Relaxed point defects in InLiSeS15Mg14 (Amm2)

Each is one defect in a periodic cell, named by the atoms that it adds and removes. Nearby atoms may have rearranged, and its site needn't be the most stable one. Unless it was free, the lattice is the bulk crystal's, which may come from another functional.

In in place of one S atom (In3Li2Mg28S29Se2, charge -1), loosely relaxed in r2SCAN:
64
Lattice="0 0 10.4451 -7.4149 7.4101 5.2226 -7.4149 -7.4101 5.2226" pbc="T T T"
Mg -1.902 1.872 2.654
Se -0.049 -0.017 2.776
In -5.542 -5.482 5.174
Mg -3.664 -3.527 5.243
S -1.89 -1.885 5.219
Mg -3.701 0.014 5.248
S -5.549 1.82 5.231
Mg -3.729 3.58 5.228
S -5.481 5.383 5.162
S -5.537 -1.796 5.27
Li -7.402 0.029 5.299
S -1.893 1.889 5.269
Mg -7.513 -3.521 5.399
Mg -9.29 -1.874 7.782
Mg -5.541 -1.833 7.827
Mg -9.27 1.864 7.767
Mg -5.541 1.863 7.793
S -7.4 3.676 7.811
Mg -5.549 5.534 7.812
S -3.688 -3.635 7.881
S -7.412 0.003 7.884
S -3.705 0.011 7.886
Mg -1.818 1.816 7.858
Mg -9.292 5.53 7.869
Mg -5.672 -5.39 7.978
S -7.495 -3.588 7.975
Mg -11.063 -0.141 10.266
In -7.404 0.017 10.426
S -9.254 1.865 10.399
S -5.572 1.875 10.435
Mg -7.411 3.778 10.415
Mg -7.425 -3.778 10.538
S -9.264 -1.893 10.493
S -5.536 -1.876 10.477
Mg -3.701 0.034 10.487
S -2.011 1.961 10.484
Li -7.457 7.366 10.504
S -11.225 0.09 12.908
S -7.44 7.323 12.901
Mg -9.352 1.901 13.042
S -7.427 3.672 13.029
Mg -5.59 5.526 12.986
Mg -9.251 5.566 13.008
S -11.112 -3.701 13.054
Mg -9.329 -1.91 13.084
Mg -5.504 -1.932 13.147
Se -7.439 -0.033 13.055
S -3.736 -0.005 13.071
Mg -5.522 1.882 13.102
S -3.719 3.697 13.06
S -7.307 -3.839 13.196
S -12.924 -1.897 15.63
S -9.301 -1.831 15.615
Mg -11.12 -0.01 15.569
S -9.284 1.872 15.631
Mg -7.386 3.615 15.642
In -7.405 7.386 15.641
Mg -11.134 -3.63 15.664
S -12.918 1.9 15.659
Mg -11.076 3.663 15.672
S -9.247 5.577 15.681
Mg -12.869 1.655 18.09
S -11.027 -0.103 18.151
S -11.067 3.719 18.236

In in place of one S atom (In3Li2Mg28S29Se2, charge -3), loosely relaxed in r2SCAN:
64
Lattice="0 0 10.4451 -7.4149 7.4101 5.2226 -7.4149 -7.4101 5.2226" pbc="T T T"
Mg -1.885 -1.882 2.656
Se -0.064 -0.052 2.804
In -5.551 -5.49 5.214
S -5.521 -1.76 5.25
Mg -3.702 0.014 5.226
S -5.555 1.821 5.24
S -1.929 1.881 5.238
Mg -7.387 3.637 5.227
Mg -3.731 3.604 5.227
S -5.502 5.35 5.199
Mg -3.724 -3.573 5.251
Li -7.382 -0.006 5.312
Li -0.033 -0.033 5.278
Mg -9.283 -5.521 7.839
Mg -9.3 -1.861 7.804
Mg -5.565 -1.883 7.798
Mg -1.844 -1.844 7.803
Mg -1.834 1.832 7.829
Mg -9.311 1.852 7.815
Mg -5.557 1.852 7.802
S -7.409 3.67 7.834
S -3.734 3.682 7.835
Mg -5.544 5.536 7.846
Mg -5.544 -5.535 7.91
S -3.644 -3.625 7.931
S -7.416 0.006 7.88
S -3.727 0.005 7.857
S -7.496 -3.603 7.967
S -5.535 -1.839 10.444
In -14.759 0.033 10.397
In -7.422 -0.006 10.426
S -9.214 1.877 10.446
S -5.582 1.868 10.443
Mg -7.422 3.76 10.446
S -5.531 5.488 10.449
S -5.507 -5.502 10.456
Mg -7.461 -3.764 10.453
S -9.343 -1.809 10.452
Mg -11.143 -0.022 10.476
Mg -3.708 0.016 10.46
S -2.061 1.925 10.453
S -9.34 5.483 10.457
S -7.495 -3.645 12.943
S -7.499 7.321 12.865
Mg -5.616 -5.595 12.985
Mg -9.336 -1.909 13.101
Mg -5.525 -1.927 13.12
Se -7.413 -0.002 13.061
S -3.737 0 13.057
Mg -9.337 1.894 13.096
Mg -5.519 1.894 13.104
S -7.414 3.687 13.057
S -3.727 3.696 13.062
S -11.065 -0.062 13.161
Mg -11.137 -3.642 15.673
Mg -7.454 -3.62 15.663
S -9.253 -1.902 15.672
Mg -11.103 -0.034 15.672
S -9.256 1.878 15.683
Mg -11.089 3.648 15.681
S -9.226 5.598 15.695
S -11.056 -0.068 18.173
S -11.071 3.752 18.211
Mg -12.991 -1.828 18.256

In in place of one S atom (In3Li2Mg28S29Se2, charge +2, atomic moments summing to 0.6 μB), loosely relaxed in r2SCAN:
64
Lattice="0 0 10.4451 -7.4149 7.4101 5.2226 -7.4149 -7.4101 5.2226" pbc="T T T"
S -3.686 -0.007 2.599
Mg -7.372 -3.675 5.218
Mg -3.747 -3.667 5.22
S -5.546 -1.902 5.224
Mg -3.854 -0.011 5.202
S -5.55 1.875 5.223
Mg -7.38 3.654 5.216
Mg -3.756 3.659 5.22
Li -7.311 -0.012 5.297
Li -0.969 -0.099 5.457
S -11.101 -3.675 7.821
Mg -9.237 -1.867 7.806
Mg -5.54 -1.843 7.798
S -3.672 -0.004 7.828
Mg -9.232 1.874 7.799
Mg -5.532 1.875 7.793
S -7.398 3.729 7.839
Mg -9.32 -5.495 7.86
S -7.359 -3.732 7.893
S -7.393 0.002 7.88
Mg -9.313 5.498 7.875
Se -7.364 -7.357 8.01
Mg -7.564 -3.572 10.44
S -12.912 -1.863 10.429
S -5.533 -1.935 10.427
S -9.322 -1.822 10.428
Mg -11.087 0.003 10.44
In -7.402 0.045 10.413
Mg -3.694 0.014 10.441
S -12.899 1.897 10.431
S -9.296 1.881 10.432
S -5.518 1.903 10.429
Mg -7.404 3.782 10.438
S -9.4 5.405 10.446
S -9.335 -5.449 10.452
Mg -12.879 1.947 12.862
Mg -9.284 -5.517 13.035
S -7.357 -3.756 12.985
Se -7.397 -0.001 13.038
S -7.398 3.753 13.039
Mg -9.293 5.511 13.033
S -11.1 -3.688 13.065
Mg -12.904 -1.903 13.073
Mg -9.277 -1.908 13.077
Mg -5.504 -1.889 13.081
S -11.114 0.036 13.101
Mg -9.272 1.918 13.077
Mg -5.499 1.916 13.084
S -11.139 3.686 13.118
In -13.451 0.828 15.641
In -7.422 7.396 15.643
S -9.271 -5.51 15.661
Mg -11.062 -3.639 15.668
S -9.158 -1.951 15.672
S -12.859 -1.793 15.667
Mg -10.687 -0.132 15.66
S -9.28 1.901 15.667
Mg -11.005 3.73 15.662
S -9.274 5.537 15.654
S -14.752 0.066 18.144
Mg -12.933 -1.858 18.248
S -11.105 0.035 18.222
S -11.139 3.667 18.204
Mg -12.907 1.904 18.434

In in place of one S atom (In3Li2Mg28S29Se2, charge -2, atomic moments summing to 0.5 μB), relaxed in r2SCAN:
64
Lattice="0 0 10.4451 -7.4149 7.4101 5.2226 -7.4149 -7.4101 5.2226" pbc="T T T"
Mg -1.883 -1.878 2.656
In -5.553 -5.507 5.207
S -1.904 -1.897 5.23
S -5.536 -1.772 5.241
Mg -3.71 0.012 5.218
S -5.558 1.816 5.241
S -1.924 1.886 5.222
Mg -7.387 3.62 5.24
Mg -3.744 3.586 5.227
S -5.502 5.354 5.216
Mg -3.7 -3.547 5.254
Li -7.397 0.009 5.313
Li -0.04 -0.039 5.277
S -0.068 -0.058 7.663
Mg -9.288 -5.523 7.83
Mg -9.297 -1.866 7.805
Mg -5.565 -1.873 7.791
Mg -1.846 -1.838 7.797
Mg -1.853 1.833 7.815
Mg -9.315 1.857 7.828
Mg -5.561 1.851 7.803
S -7.422 3.67 7.847
S -3.731 3.684 7.837
S -7.438 -3.663 7.879
S -3.659 -3.652 7.906
S -7.429 0.002 7.88
S -3.729 -0.001 7.854
Mg -5.545 5.516 7.864
Se -7.446 7.374 8
Mg -7.452 -3.763 10.403
S -9.311 -1.851 10.426
S -5.529 -1.858 10.432
In -7.423 0.01 10.429
S -5.57 1.869 10.443
S -2.036 1.931 10.44
S -5.507 -5.502 10.452
Mg -11.118 -0.088 10.542
Mg -3.707 0.027 10.452
S -9.228 1.897 10.46
Mg -7.415 3.766 10.457
S -5.521 5.494 10.462
Mg -5.681 -5.548 12.915
S -7.498 -3.642 12.922
S -3.684 -3.668 13.02
S -3.724 0.004 13.041
Mg -5.578 5.574 13.042
Mg -9.335 -1.911 13.103
Mg -5.519 -1.909 13.113
Se -7.41 -0.004 13.069
Mg -9.317 1.896 13.105
Mg -5.517 1.895 13.108
S -7.415 3.701 13.07
S -3.721 3.7 13.062
S -11.057 -0.069 13.175
Mg -12.883 1.825 13.187
Mg -7.476 -3.585 15.59
Mg -11.128 -3.64 15.677
S -9.277 -1.868 15.691
Mg -11.107 -0.023 15.71
S -9.273 1.881 15.695
Mg -11.083 3.658 15.688
S -9.243 5.58 15.689
S -11.12 -0.018 18.261
In -14.8 0.001 20.848

In in place of one Se atom (In3Li2Mg28S30Se, charge +3), loosely relaxed in r2SCAN:
64
Lattice="0 0 10.4451 -7.4149 7.4101 5.2226 -7.4149 -7.4101 5.2226" pbc="T T T"
In 0 0.001 0.153
S -3.632 -0.001 2.566
In -0.018 -0.003 3.485
S -1.758 -1.753 5.095
S -1.757 1.747 5.09
Mg -3.688 -3.612 5.197
S -5.51 -1.884 5.2
Mg -3.745 -0.002 5.188
S -5.509 1.883 5.203
Mg -3.687 3.608 5.192
S -5.588 -5.566 5.291
Li -7.415 0.002 5.27
S -5.586 5.567 5.295
Mg -9.509 -5.305 7.777
Mg -5.324 -5.313 7.78
S -7.415 -3.761 7.798
S -3.613 -3.607 7.805
Mg -9.29 -1.823 7.766
Mg -5.541 -1.824 7.764
S -3.657 -0.003 7.815
Mg -9.291 1.82 7.766
Mg -5.539 1.821 7.765
Mg -1.822 1.818 7.837
S -3.611 3.603 7.804
S -7.415 3.759 7.803
Mg -9.51 5.303 7.782
Mg -5.323 5.309 7.786
S -7.416 0.002 7.864
S -0.002 -0.002 8.086
Mg -7.416 -3.737 10.409
S -9.312 -1.908 10.403
S -5.518 -1.91 10.403
Mg -11.113 -0.001 10.417
In -7.415 -0.004 10.391
Mg -3.719 -0.001 10.416
S -9.31 1.903 10.41
S -5.521 1.902 10.409
Mg -7.415 3.733 10.416
S -7.415 -3.765 13.017
S -11.195 -0.002 13.011
Se -7.414 -0.004 13.005
S -7.416 3.759 13.027
Mg -9.277 -1.916 13.071
Mg -5.553 -1.916 13.069
Mg -9.278 1.911 13.073
Mg -5.553 1.913 13.072
Mg -9.237 5.587 13.065
Mg -5.595 5.587 13.068
S -13.069 -1.757 15.544
S -13.071 1.748 15.537
Mg -11.142 -3.61 15.641
Mg -7.415 -3.61 15.633
S -9.319 -1.883 15.647
Mg -11.085 -0.003 15.633
S -9.32 1.883 15.649
Mg -11.145 3.605 15.637
Mg -7.415 3.612 15.639
S -9.244 -5.565 15.734
S -9.243 5.569 15.74
Li -14.811 0.004 16.384
S -11.221 3.601 18.25
S -11.22 -3.604 18.25
S -11.174 -0.003 18.261
Mg -13.009 1.817 18.285

In in place of one Se atom (In3Li2Mg28S30Se, charge -1), loosely relaxed in r2SCAN:
64
Lattice="0 0 10.4451 -7.4149 7.4101 5.2226 -7.4149 -7.4101 5.2226" pbc="T T T"
In -0.01 -0.009 0.086
S -3.505 -0.001 2.594
In -0.025 -0.01 2.804
S -5.466 -5.397 5.192
Mg -3.713 -3.608 5.224
S -5.52 -1.817 5.21
Mg -3.638 0 5.197
S -5.515 1.816 5.2
Mg -3.71 3.605 5.22
S -5.46 5.395 5.172
Li -7.421 -0.001 5.291
Mg -9.232 -5.295 7.838
Mg -5.62 -5.311 7.836
S -11.114 -3.684 7.829
S -3.734 -3.694 7.831
Mg -9.311 -1.79 7.788
Mg -5.531 -1.794 7.788
S -3.699 0.001 7.85
Mg -9.311 1.79 7.778
Mg -5.531 1.791 7.779
S -7.418 3.488 7.821
S -11.113 3.687 7.834
S -3.726 3.691 7.83
Mg -9.231 5.289 7.822
Mg -5.611 5.303 7.831
S -7.423 -3.491 7.85
S -7.421 0 7.872
In -7.422 0 10.426
S -9.281 -5.502 10.508
S -5.56 -5.507 10.503
Mg -7.42 -3.736 10.476
S -9.31 -1.844 10.465
S -5.536 -1.842 10.464
Mg -11.208 0.002 10.468
Mg -3.629 -0.001 10.464
S -9.3 1.846 10.455
S -5.541 1.842 10.457
Mg -7.419 3.739 10.46
S -9.282 5.501 10.499
S -5.564 5.511 10.492
Li -7.42 -7.386 10.74
S -11.335 -0.002 13.042
Mg -9.262 -5.53 13.064
Mg -5.583 -5.523 13.062
S -7.428 -3.672 13.066
Mg -9.362 -1.877 13.098
Mg -5.481 -1.887 13.097
Se -7.415 0.002 13.058
Mg -9.363 1.881 13.086
Mg -5.479 1.889 13.087
S -7.426 3.672 13.052
Mg -9.264 5.529 13.051
Mg -5.583 5.525 13.051
S -7.416 -7.404 13.157
S -9.38 -5.389 15.641
Mg -11.197 0 15.644
S -9.327 1.818 15.643
Mg -7.42 3.595 15.635
S -9.383 5.388 15.611
Mg -11.136 -3.603 15.668
Mg -7.42 -3.599 15.653
S -9.323 -1.821 15.655
Mg -11.135 3.605 15.666
S -11.152 0 18.298

In in place of one Se atom (In3Li2Mg28S30Se, charge -3), relaxed in r2SCAN:
64
Lattice="0 0 10.4451 -7.4149 7.4101 5.2226 -7.4149 -7.4101 5.2226" pbc="T T T"
Mg -1.884 -1.876 2.592
Mg -1.881 1.872 2.585
Mg -7.415 -3.672 5.241
Mg -3.711 -3.607 5.221
S -5.551 -1.845 5.226
Mg -3.693 0 5.186
S -5.546 1.842 5.221
Mg -3.704 3.601 5.218
Mg -7.415 3.668 5.23
S -1.907 -1.892 5.327
Li -7.416 -0.002 5.292
S -1.904 1.89 5.34
In -7.415 7.398 5.362
S -11.082 -3.74 7.818
S -3.752 -3.742 7.82
S -7.417 -3.565 7.833
Mg -9.267 -1.85 7.789
Mg -5.564 -1.851 7.788
Mg -1.871 -1.862 7.83
S -11.081 0.001 7.846
S -3.749 0.001 7.845
Mg -9.265 1.849 7.785
Mg -5.564 1.847 7.785
Mg -1.868 1.859 7.841
S -7.412 3.56 7.814
S -11.078 3.742 7.834
S -3.751 3.74 7.833
S -7.416 -0.003 7.855
S -0.001 0.002 7.93
In -7.416 7.403 8.007
S -12.812 -2.009 10.333
S -2.017 -2.008 10.327
S -12.822 1.998 10.348
Mg -7.416 -3.805 10.414
S -9.266 -1.874 10.43
S -5.565 -1.876 10.43
In -7.415 0 10.411
S -9.264 1.875 10.429
S -5.567 1.875 10.428
S -2.009 1.997 10.351
Mg -7.415 3.803 10.403
Mg -11.159 -0.003 10.459
Mg -3.674 -0.004 10.458
Li -7.414 -7.408 10.685
Mg -12.947 -1.875 13.039
S -10.979 -0.002 13.028
S -3.853 0.001 13.027
Mg -12.951 1.871 13.035
S -7.415 3.686 13.049
S -7.415 -3.688 13.058
Mg -9.306 -1.898 13.096
Mg -5.524 -1.897 13.095
Se -7.416 0.001 13.057
Mg -9.308 1.897 13.088
Mg -5.524 1.898 13.087
Mg -11.137 -0.001 15.633
Mg -11.119 -3.606 15.665
S -9.279 -1.845 15.671
S -9.284 1.842 15.667
Mg -11.125 3.602 15.664
S -12.924 -1.892 15.772
S -12.926 1.89 15.785
Mg -12.958 -1.862 18.277
Mg -12.963 1.857 18.286

In in place of one Se atom (In3Li2Mg28S30Se, charge +2, atomic moments summing to 0.7 μB), loosely relaxed in r2SCAN:
64
Lattice="0 0 10.4451 -7.4149 7.4101 5.2226 -7.4149 -7.4101 5.2226" pbc="T T T"
S -3.625 -0.002 2.567
S -1.801 -1.796 5.123
S -1.807 1.795 5.132
Mg -3.709 -3.62 5.2
S -5.525 -1.867 5.195
Mg -3.734 -0.003 5.193
S -5.518 1.866 5.195
Mg -3.702 3.616 5.196
S -5.516 5.501 5.243
S -5.518 -5.508 5.261
Li -7.415 -0.002 5.267
In -7.416 7.402 5.486
Mg -9.495 -5.32 7.774
Mg -5.336 -5.321 7.775
S -7.415 -3.768 7.803
S -3.625 -3.62 7.806
Mg -9.292 -1.826 7.758
Mg -5.538 -1.827 7.758
Mg -1.828 -1.825 7.845
S -3.673 0 7.814
Mg -9.29 1.823 7.755
Mg -5.54 1.822 7.755
S -3.621 3.609 7.808
S -7.415 3.779 7.798
Mg -9.508 5.313 7.763
Mg -5.322 5.314 7.763
S -7.415 0 7.852
Mg -1.824 1.821 7.854
S -0.001 -0.001 8.123
In -7.417 7.38 8.694
Mg -7.415 -3.753 10.419
S -9.291 -1.897 10.398
S -5.539 -1.897 10.397
Mg -11.126 -0.002 10.412
In -7.415 0 10.389
Mg -3.704 -0.002 10.411
S -9.292 1.895 10.398
S -5.538 1.895 10.398
Mg -7.415 3.748 10.416
Li -7.412 -7.37 11.154
S -7.416 -3.748 13.026
S -11.205 -0.002 13.013
Se -7.415 -0.004 13.016
S -7.415 3.749 13.024
S -3.792 3.791 13.028
Mg -5.592 -5.589 13.078
Mg -9.28 -1.918 13.068
Mg -5.551 -1.918 13.068
Mg -9.28 1.915 13.065
Mg -5.551 1.915 13.066
Mg -5.588 5.585 13.067
Mg -11.121 -3.619 15.645
Mg -7.415 -3.63 15.636
S -9.305 -1.867 15.641
S -13.029 -1.796 15.568
Mg -11.097 -0.003 15.638
S -13.024 1.794 15.578
S -9.312 1.865 15.641
Mg -11.128 3.616 15.641
Mg -7.415 3.622 15.631
S -9.313 -5.507 15.706
S -9.315 5.5 15.689
S -11.158 0.001 18.259
S -11.21 3.609 18.253

In in place of one Se atom (In3Li2Mg28S30Se, charge -2, atomic moments summing to 0.5 μB), relaxed in r2SCAN:
64
Lattice="0 0 10.4451 -7.4149 7.4101 5.2226 -7.4149 -7.4101 5.2226" pbc="T T T"
S -5.426 5.406 5.143
S -5.431 -5.411 5.16
Mg -3.712 -3.61 5.219
S -5.539 -1.837 5.223
Mg -3.677 -0.002 5.189
S -5.534 1.834 5.217
Mg -3.706 3.606 5.217
Li -7.416 -0.003 5.289
In -7.415 7.398 5.288
Mg -9.258 -5.411 7.83
Mg -5.577 -5.414 7.828
S -11.099 -3.706 7.822
S -3.736 -3.711 7.822
S -7.418 -3.531 7.838
Mg -9.285 -1.819 7.79
Mg -5.546 -1.822 7.79
S -11.115 0 7.845
S -3.716 0 7.845
Mg -9.282 1.819 7.785
Mg -5.547 1.816 7.785
S -7.412 3.528 7.816
S -11.094 3.711 7.831
S -3.732 3.705 7.83
Mg -9.255 5.41 7.826
Mg -5.571 5.406 7.827
S -7.416 -0.003 7.857
In -7.415 7.404 7.975
Mg -7.415 -3.774 10.443
S -9.278 -1.863 10.443
S -5.553 -1.863 10.443
In -7.416 -0.001 10.411
S -9.275 1.863 10.44
S -5.555 1.862 10.44
Mg -7.416 3.771 10.431
S -9.301 -5.517 10.525
S -5.528 -5.515 10.529
Mg -11.171 -0.001 10.463
Mg -3.66 -0.004 10.462
S -9.305 5.511 10.518
S -5.528 5.513 10.514
Li -7.416 -7.407 10.685
S -11.108 -0.004 13.033
S -3.722 0.001 13.033
S -7.415 3.679 13.048
Mg -9.273 5.536 13.049
Mg -5.558 5.538 13.05
S -7.415 -7.407 13.134
Mg -9.27 -5.541 13.061
Mg -5.559 -5.539 13.06
S -7.416 -3.682 13.058
Mg -9.333 -1.882 13.096
Mg -5.496 -1.882 13.096
Se -7.415 0 13.056
Mg -9.336 1.882 13.089
Mg -5.496 1.883 13.089
S -9.398 -5.414 15.613
Mg -11.154 0 15.634
S -9.406 5.404 15.582
Mg -11.119 -3.61 15.665
Mg -7.415 -3.641 15.667
S -9.292 -1.838 15.668
S -9.296 1.834 15.662
Mg -11.124 3.606 15.662
Mg -7.416 3.635 15.654

In in place of one Li atom (In3LiMg28S30Se2, charge +2), relaxed in r2SCAN:
64
Lattice="0 0 10.4451 -7.4149 7.4101 5.2226 -7.4149 -7.4101 5.2226" pbc="T T T"
S -3.687 -0.004 2.604
S -5.576 -5.566 5.209
Mg -3.746 -3.673 5.223
S -5.525 -1.89 5.228
Mg -3.795 -0.004 5.218
S -1.846 1.84 5.229
S -5.525 1.882 5.232
Mg -7.414 3.611 5.223
Mg -3.746 3.664 5.222
S -5.575 5.557 5.212
Li -7.412 -0.004 5.298
Mg -9.332 -5.491 7.83
Mg -5.496 -5.491 7.83
S -11.12 -3.704 7.833
S -7.414 -3.71 7.838
S -3.709 -3.704 7.832
Mg -9.271 -1.857 7.795
Mg -5.557 -1.857 7.795
S -3.689 -0.004 7.838
Mg -9.271 1.849 7.797
Mg -5.557 1.849 7.797
Mg -1.894 1.889 7.832
S -11.12 3.695 7.833
S -7.414 3.704 7.843
S -3.708 3.695 7.833
Mg -9.332 5.483 7.834
Mg -5.495 5.483 7.834
Se -7.414 7.406 7.832
S -7.414 -0.001 7.896
Mg -7.414 -3.692 10.443
S -9.31 -1.898 10.432
S -5.518 -1.898 10.432
Mg -11.108 -0.004 10.447
In -7.414 -0.005 10.418
Mg -3.721 -0.004 10.447
S -9.31 1.89 10.438
S -5.518 1.89 10.438
Mg -7.414 3.684 10.448
S -9.261 5.562 10.457
S -5.567 5.561 10.457
In -7.414 7.405 10.491
S -7.414 -3.737 13.045
S -11.141 -0.004 13.049
Se -7.414 -0.007 13.031
Mg -9.309 -1.899 13.095
Mg -5.519 -1.899 13.095
Mg -9.309 1.889 13.096
Mg -5.519 1.889 13.097
S -7.414 3.726 13.051
Mg -9.309 5.512 13.058
Mg -5.519 5.513 13.058
S -7.414 7.405 13.052
In -7.414 7.405 15.619
S -9.252 -5.565 15.654
Mg -11.082 -3.673 15.669
Mg -7.414 -3.619 15.663
S -9.303 -1.891 15.673
Mg -11.033 -0.004 15.664
S -12.982 1.84 15.675
S -9.302 1.882 15.676
Mg -11.082 3.664 15.667
S -9.253 5.558 15.657
S -11.139 -0.004 18.284
Mg -12.934 1.888 18.276

In in place of one Li atom (In3LiMg28S30Se2, charge +1, atomic moments summing to 0.6 μB), loosely relaxed in r2SCAN:
64
Lattice="0 0 10.4451 -7.4149 7.4101 5.2226 -7.4149 -7.4101 5.2226" pbc="T T T"
S -3.694 -0.004 2.606
Mg -1.925 1.924 2.611
Mg -3.745 -3.652 5.225
Mg -7.414 -3.625 5.224
S -5.542 -1.874 5.23
S -1.883 -1.883 5.224
Mg -3.785 -0.004 5.22
S -5.543 1.864 5.226
S -1.883 1.874 5.23
Mg -3.746 3.642 5.223
S -5.515 5.506 5.206
Li -7.414 -0.004 5.3
Mg -5.489 -5.487 7.833
S -7.414 -3.708 7.843
S -3.703 -3.701 7.834
Mg -9.27 -1.856 7.793
Mg -5.557 -1.856 7.793
S -3.694 -0.004 7.84
Mg -9.27 1.848 7.79
Mg -5.558 1.848 7.79
Mg -1.892 1.886 7.829
S -7.414 3.701 7.839
S -3.702 3.691 7.835
Mg -9.34 5.478 7.833
Mg -5.487 5.478 7.833
Se -7.414 7.405 7.847
S -7.414 -0.003 7.88
Mg -7.414 -3.709 10.448
S -9.299 -1.891 10.432
S -5.528 -1.892 10.432
Mg -11.115 -0.004 10.449
In -7.413 -0.004 10.422
Mg -3.714 -0.004 10.448
S -12.93 1.895 10.437
S -9.3 1.883 10.434
S -5.529 1.882 10.434
S -1.898 1.895 10.437
Mg -7.414 3.7 10.445
S -5.53 5.526 10.446
In -7.413 7.406 10.501
S -7.413 3.724 13.049
S -7.414 7.406 13.049
S -7.414 -3.732 13.052
Mg -9.307 -1.897 13.099
Mg -5.521 -1.897 13.099
S -11.133 -0.004 13.051
Se -7.414 -0.005 13.054
Mg -9.306 1.889 13.096
Mg -5.522 1.888 13.096
S -3.711 3.71 13.057
Mg -9.307 5.516 13.051
Mg -5.521 5.516 13.05
In -7.414 7.405 15.613
Mg -11.082 -3.651 15.67
S -9.285 -1.873 15.675
Mg -11.043 -0.004 15.665
S -12.944 1.875 15.675
S -9.286 1.865 15.671
Mg -11.083 3.643 15.668
Mg -7.414 3.617 15.665
S -9.313 5.506 15.652
S -11.134 -0.004 18.286
Mg -12.936 1.885 18.274
S -11.126 3.691 18.279

In in place of one Mg atom (In3Li2Mg27S30Se2, charge +1), relaxed in r2SCAN:
64
Lattice="0 0 10.4451 -7.4149 7.4101 5.2226 -7.4149 -7.4101 5.2226" pbc="T T T"
S -5.536 -5.532 5.219
In -3.707 -3.631 5.221
S -5.544 -1.858 5.226
S -1.87 -1.86 5.226
Mg -3.706 0.053 5.214
S -5.546 1.862 5.228
S -1.865 1.862 5.227
Mg -7.409 3.626 5.219
Mg -3.706 3.613 5.22
S -5.546 5.527 5.21
Li -7.478 0.057 5.298
S -7.404 -3.695 7.826
S -3.706 -3.695 7.843
Mg -9.279 -1.866 7.795
Mg -5.571 -1.841 7.818
S -3.706 -0.012 7.839
Mg -9.258 1.835 7.782
Mg -5.548 1.861 7.793
Mg -1.864 1.862 7.793
S -7.423 3.69 7.836
S -3.706 3.695 7.831
Mg -9.295 5.523 7.84
Mg -9.314 -5.508 7.87
S -11.121 0.004 7.852
S -7.414 0.002 7.886
Mg -5.511 5.505 7.875
Mg -7.418 -3.784 10.441
S -9.28 -1.884 10.432
S -5.522 -1.898 10.428
Mg -11.121 -0.038 10.448
In -7.379 -0.041 10.418
Mg -3.706 0.007 10.442
S -9.289 1.877 10.441
S -5.541 1.871 10.433
S -1.871 1.87 10.433
Mg -7.369 3.764 10.442
Se -14.826 -0.001 13.039
S -11.12 0.004 13.037
Se -7.415 -0.001 13.039
S -3.706 -0.013 13.039
S -7.423 3.715 13.049
Mg -5.547 5.545 13.018
Mg -9.255 5.569 13.041
S -7.413 -7.408 13.109
S -7.404 -3.72 13.057
Mg -9.315 -1.905 13.099
Mg -5.532 -1.887 13.063
Mg -12.942 1.881 13.111
Mg -9.299 1.882 13.111
Mg -5.512 1.902 13.094
In -7.449 7.368 15.64
Mg -11.121 -3.614 15.669
Mg -7.458 -3.645 15.665
S -12.955 -1.861 15.676
S -9.288 -1.86 15.676
Mg -11.122 -0.007 15.663
Li -14.764 0.055 15.742
S -12.944 1.872 15.675
S -9.298 1.871 15.675
Mg -11.121 3.608 15.666
S -9.305 5.511 15.651
Mg -12.984 1.836 18.227
S -11.121 -3.701 18.276
S -11.121 3.696 18.266

In in place of one Mg atom (In3Li2Mg27S30Se2, charge -1), loosely relaxed in r2SCAN:
64
Lattice="0 0 10.4451 -7.4149 7.4101 5.2226 -7.4149 -7.4101 5.2226" pbc="T T T"
Mg -1.898 1.897 2.648
Se 0.001 0 2.678
S -5.594 -5.584 5.206
In -3.701 -3.666 5.24
S -5.577 -1.831 5.249
Mg -3.705 0.031 5.225
S -5.525 1.883 5.226
S -1.883 1.877 5.227
Mg -7.399 3.635 5.215
Mg -3.704 3.627 5.218
S -1.827 -1.822 5.251
Li -7.449 0.04 5.283
S -7.409 -3.706 7.827
Mg -9.264 -1.86 7.794
Mg -5.573 -1.838 7.81
Mg -1.835 -1.835 7.812
S -11.12 -0.002 7.838
S -7.397 -0.023 7.78
S -3.706 0.003 7.848
Mg -9.249 1.826 7.783
Mg -5.554 1.847 7.793
Mg -1.855 1.846 7.793
S -7.417 3.69 7.833
S -3.702 3.699 7.824
S -3.703 -3.671 7.946
Mg -9.296 5.522 7.862
Mg -7.428 -3.775 10.437
S -12.917 -1.907 10.433
S -9.331 -1.912 10.432
S -5.545 -1.87 10.422
Mg -11.122 -0.024 10.439
In -7.406 0.001 10.421
Mg -3.708 0.01 10.446
In -0.008 -0.006 10.41
S -9.243 1.829 10.429
S -5.486 1.905 10.442
S -1.915 1.894 10.441
Mg -7.38 3.764 10.446
Li -7.379 -7.375 10.505
S -3.711 -3.708 12.955
S -11.12 0.008 13.033
S -3.703 -0.015 13.045
Mg -5.566 5.556 13.018
S -7.428 7.392 13.013
S -7.409 -3.721 13.056
Mg -12.93 -1.896 13.093
Mg -9.306 -1.892 13.092
Mg -5.534 -1.882 13.083
Se -7.414 -0.003 13.134
Mg -12.94 1.885 13.104
Mg -9.295 1.882 13.104
Mg -5.521 1.887 13.091
S -7.416 3.706 13.051
S -3.715 3.713 13.054
S -9.282 5.542 15.648
Mg -11.12 -3.63 15.665
Mg -7.45 -3.64 15.668
S -12.94 -1.881 15.676
S -9.307 -1.88 15.674
Mg -11.123 -0.013 15.656
S -12.963 1.86 15.674
S -9.282 1.862 15.674
Mg -11.124 3.616 15.676
Mg -12.992 1.825 18.227
